Relaxed surfaces of Nb5C4H (I4/m)

Miller indices refer to the conventional cell with roughly a = 7.0 Å, c = 4.4 Å. A slab's termination, or an adsorbate's site, needn't be the most stable one. Unless it was free, the lattice is the bulk crystal's, which may come from another functional.

A (001) slab (16 C, 4 H and 20 Nb atoms), relaxed in RPBE:
40
Lattice="7.0828 0 0 0 7.0828 0 0 0 21.5294" pbc="T T F"
C 4.282 1.405 7.3
C 1.405 2.801 7.3
C 5.678 4.282 7.3
C 2.801 5.678 7.3
H 0 0 7.509
Nb 2.237 0.781 7.521
Nb 6.302 2.237 7.521
Nb 3.541 3.541 7.487
Nb 0.781 4.846 7.521
Nb 4.846 6.302 7.521
C 2.136 0.689 9.617
C 6.393 2.136 9.617
C 0.689 4.946 9.617
C 4.946 6.393 9.617
Nb 0 0 9.659
Nb 4.271 1.401 9.683
Nb 1.401 2.812 9.683
H 3.541 3.541 9.687
Nb 5.682 4.271 9.683
Nb 2.812 5.682 9.683
H 0 0 11.842
Nb 2.141 0.729 11.847
Nb 6.354 2.141 11.847
Nb 0.729 4.942 11.847
Nb 4.942 6.354 11.847
C 4.231 1.405 11.913
C 1.405 2.852 11.913
Nb 3.541 3.541 11.871
C 5.678 4.231 11.913
C 2.852 5.678 11.913
Nb 0 0 14.042
Nb 4.322 1.305 14.008
Nb 1.305 2.761 14.008
H 3.541 3.541 14.021
Nb 5.778 4.322 14.008
Nb 2.761 5.778 14.008
C 2.136 0.74 14.23
C 6.342 2.136 14.23
C 0.74 4.946 14.23
C 4.946 6.342 14.23

A (001) slab with N added as an adsorbate (16 C, 4 H, 1 N and 20 Nb atoms), relaxed in RPBE with the first 20 atoms held:
41
Lattice="7.0828 0 0 0 7.0828 0 0 0 21.5294" pbc="T T F"
C 4.282 1.405 6.05
C 1.405 2.801 6.05
C 5.678 4.282 6.05
C 2.801 5.678 6.05
Nb 3.541 3.541 6.237
H 0 0 6.258
Nb 2.237 0.781 6.271
Nb 6.302 2.237 6.271
Nb 0.781 4.846 6.271
Nb 4.846 6.302 6.271
Nb 0 0 8.409
C 2.136 0.689 8.367
Nb 4.271 1.401 8.433
C 6.393 2.136 8.367
Nb 1.401 2.812 8.433
H 3.541 3.541 8.437
Nb 5.682 4.271 8.433
C 0.689 4.946 8.367
Nb 2.812 5.682 8.433
C 4.946 6.393 8.367
H 7.08 7.069 10.538
Nb 2.147 0.707 10.596
Nb 6.349 2.149 10.6
Nb 3.54 3.546 10.628
Nb 0.727 4.945 10.601
Nb 4.937 6.339 10.584
C 4.232 1.395 10.656
C 1.409 2.843 10.654
C 5.68 4.225 10.673
C 2.849 5.668 10.673
Nb 1.332 2.726 12.741
Nb 7.074 0.016 12.793
Nb 4.304 1.326 12.754
H 3.405 3.222 12.771
Nb 5.808 4.254 12.817
Nb 2.72 5.757 12.824
C 2.111 0.698 12.974
C 6.338 2.131 12.96
C 0.749 4.923 12.965
C 4.991 6.382 13.284
N 4.445 5.361 14.008
